Relaxed surfaces of Fe7Ni5 (P4/mmm)

Miller indices refer to the conventional cell with roughly a = 3.6 Å, c = 10.7 Å. A slab's termination, or an adsorbate's site, needn't be the most stable one. Unless it was free, the lattice is the bulk crystal's, which may come from another functional.

A (113) slab (35 Fe and 25 Ni atoms, net moment 119.2 μB), relaxed in r2SCAN:
60
Lattice="4.9923 0 0 2.4961 13.221 0 0 0 22.4604" pbc="T T F"
Fe 1.246 2.503 7.075
Fe 3.746 2.503 7.075
Ni 2.496 4.652 7.133
Ni 4.992 4.654 7.134
Fe 3.754 6.823 7.068
Fe 6.231 6.823 7.068
Fe 4.992 9.058 7.131
Ni 2.496 0.313 7.18
Ni 4.992 0.302 7.177
Ni 2.496 9.08 7.2
Fe 3.746 11.353 7.15
Fe 6.238 11.353 7.15
Ni 2.496 3.105 9.115
Ni 4.992 3.096 9.104
Fe 1.242 5.287 9.137
Fe 3.75 5.287 9.137
Fe 1.246 0.933 9.189
Fe 3.746 0.933 9.189
Fe 2.496 7.542 9.188
Ni 4.992 7.568 9.171
Fe 3.747 9.82 9.248
Fe 6.237 9.82 9.248
Ni 2.496 11.974 9.169
Ni 4.992 11.981 9.179
Ni 2.496 1.713 11.2
Ni 4.992 1.726 11.205
Fe 1.246 3.887 11.162
Fe 3.746 3.887 11.162
Ni 2.496 6.152 11.23
Fe 4.992 6.152 11.23
Fe 3.744 12.762 11.23
Fe 6.24 12.762 11.23
Fe 3.746 8.417 11.298
Fe 6.238 8.417 11.298
Ni 2.496 10.59 11.26
Ni 4.992 10.578 11.255
Fe 1.245 2.484 13.212
Fe 3.747 2.484 13.212
Ni 2.496 0.33 13.291
Ni 4.992 0.323 13.282
Ni 4.992 4.735 13.289
Fe 2.496 4.762 13.272
Fe 3.75 7.017 13.323
Fe 6.235 7.017 13.323
Ni 2.496 9.198 13.345
Fe 3.746 11.371 13.272
Fe 6.239 11.371 13.272
Ni 4.992 9.208 13.356
Fe 1.246 0.951 15.31
Fe 3.746 0.951 15.31
Ni 2.496 3.224 15.26
Fe 4.992 3.245 15.329
Ni 4.992 7.65 15.326
Ni 2.496 7.651 15.327
Ni 2.496 11.991 15.28
Ni 4.992 12.002 15.283
Fe 1.238 5.48 15.393
Fe 3.754 5.48 15.393
Fe 3.746 9.801 15.385
Fe 6.238 9.801 15.385

A (001) slab (7 Fe and 5 Ni atoms, net moment 23.9 μB), relaxed in r2SCAN with the first 4 atoms held:
12
Lattice="3.5301 0 0 0 3.5301 0 0 0 23.1387" pbc="T T F"
Fe 1.765 0 10.621
Fe 0 1.765 10.621
Ni 0 0 12.397
Ni 1.765 1.765 12.408
Fe 1.765 0 7.085
Fe 0 1.765 7.085
Ni 0 0 8.84
Ni 1.765 1.765 8.837
Fe 1.765 0 14.186
Fe 0 1.765 14.186
Ni 1.765 1.765 15.931
Fe 0 0 16.152

A (112) slab (35 Fe and 25 Ni atoms, net moment 119 μB), relaxed in r2SCAN with the first 24 atoms held:
60
Lattice="4.9923 0 0 0 11.985 0 0 0 25.1419" pbc="T T F"
Fe 1.248 3.393 10.474
Fe 3.744 3.393 10.474
Ni 2.496 1.249 10.864
Ni 0 1.259 10.869
Fe 1.248 11.11 11.264
Fe 3.744 11.11 11.264
Ni 0 8.866 11.609
Fe 2.496 8.866 11.609
Fe 1.248 6.621 11.953
Fe 3.744 6.621 11.953
Ni 0 4.488 12.348
Ni 2.496 4.498 12.353
Fe 1.248 2.353 12.743
Fe 3.744 2.353 12.743
Ni 0 0.209 13.134
Ni 2.496 0.219 13.138
Fe 1.248 10.07 13.533
Fe 3.744 10.07 13.533
Fe 0 7.826 13.878
Ni 2.496 7.826 13.878
Fe 1.248 5.582 14.222
Fe 3.744 5.582 14.222
Ni 2.496 3.448 14.617
Ni 0 3.458 14.622
Fe 2.496 10.973 7.193
Ni 0 10.905 7.315
Fe 1.276 8.731 7.455
Fe 3.717 8.731 7.455
Ni 0 6.636 7.849
Ni 2.496 6.634 7.853
Fe 1.249 4.536 8.162
Fe 3.743 4.536 8.162
Ni 0 2.402 8.597
Ni 2.496 2.412 8.6
Fe 1.262 0.3 8.965
Fe 3.731 0.3 8.965
Ni 2.496 9.967 9.342
Fe 0 9.924 9.4
Fe 1.256 7.671 9.707
Fe 3.737 7.671 9.707
Ni 0 5.524 10.065
Ni 2.496 5.509 10.061
Fe 1.246 1.321 14.99
Fe 3.746 1.321 14.99
Ni 0 11.181 15.423
Ni 2.496 11.175 15.42
Fe 1.245 9.007 15.78
Fe 3.747 9.007 15.78
Fe 2.496 6.714 16.122
Ni 0 6.656 16.24
Fe 1.255 4.474 16.514
Fe 3.738 4.474 16.514
Ni 0 2.333 16.854
Ni 2.496 2.317 16.855
Fe 1.244 0.191 17.309
Fe 3.748 0.191 17.309
Ni 0 10.053 17.627
Ni 2.496 10.081 17.628
Fe 1.256 7.935 17.92
Fe 3.737 7.935 17.92

A (100) slab (21 Fe and 15 Ni atoms, net moment 71.8 μB), relaxed in r2SCAN with the first 12 atoms held:
36
Lattice="3.5301 0 0 0 10.8957 0 0 0 22.9652" pbc="T T F"
Fe 0 0 10.6
Fe 1.765 1.897 10.6
Ni 0 3.672 10.6
Fe 1.765 5.448 10.6
Ni 0 7.224 10.6
Fe 1.765 8.999 10.6
Ni 1.765 0 12.365
Fe 0 1.897 12.365
Ni 1.765 3.661 12.365
Fe 0 5.448 12.365
Ni 1.765 7.235 12.365
Fe 0 8.999 12.365
Fe 0 0 7.033
Fe 1.765 5.448 7.041
Fe 1.765 1.869 7.104
Ni 0 3.64 7.124
Ni 0 7.256 7.124
Fe 1.765 9.027 7.104
Ni 1.765 0 8.85
Ni 1.765 3.663 8.823
Fe 0 5.448 8.822
Ni 1.765 7.233 8.823
Fe 0 1.88 8.854
Fe 0 9.016 8.854
Fe 0 0 14.138
Fe 1.765 1.903 14.139
Ni 0 3.687 14.144
Fe 1.765 5.448 14.122
Ni 0 7.209 14.144
Fe 1.765 8.993 14.139
Ni 1.765 0 15.784
Ni 1.765 3.691 15.843
Ni 1.765 7.205 15.843
Fe 0 1.939 15.902
Fe 0 8.957 15.902
Fe 0 5.448 15.98
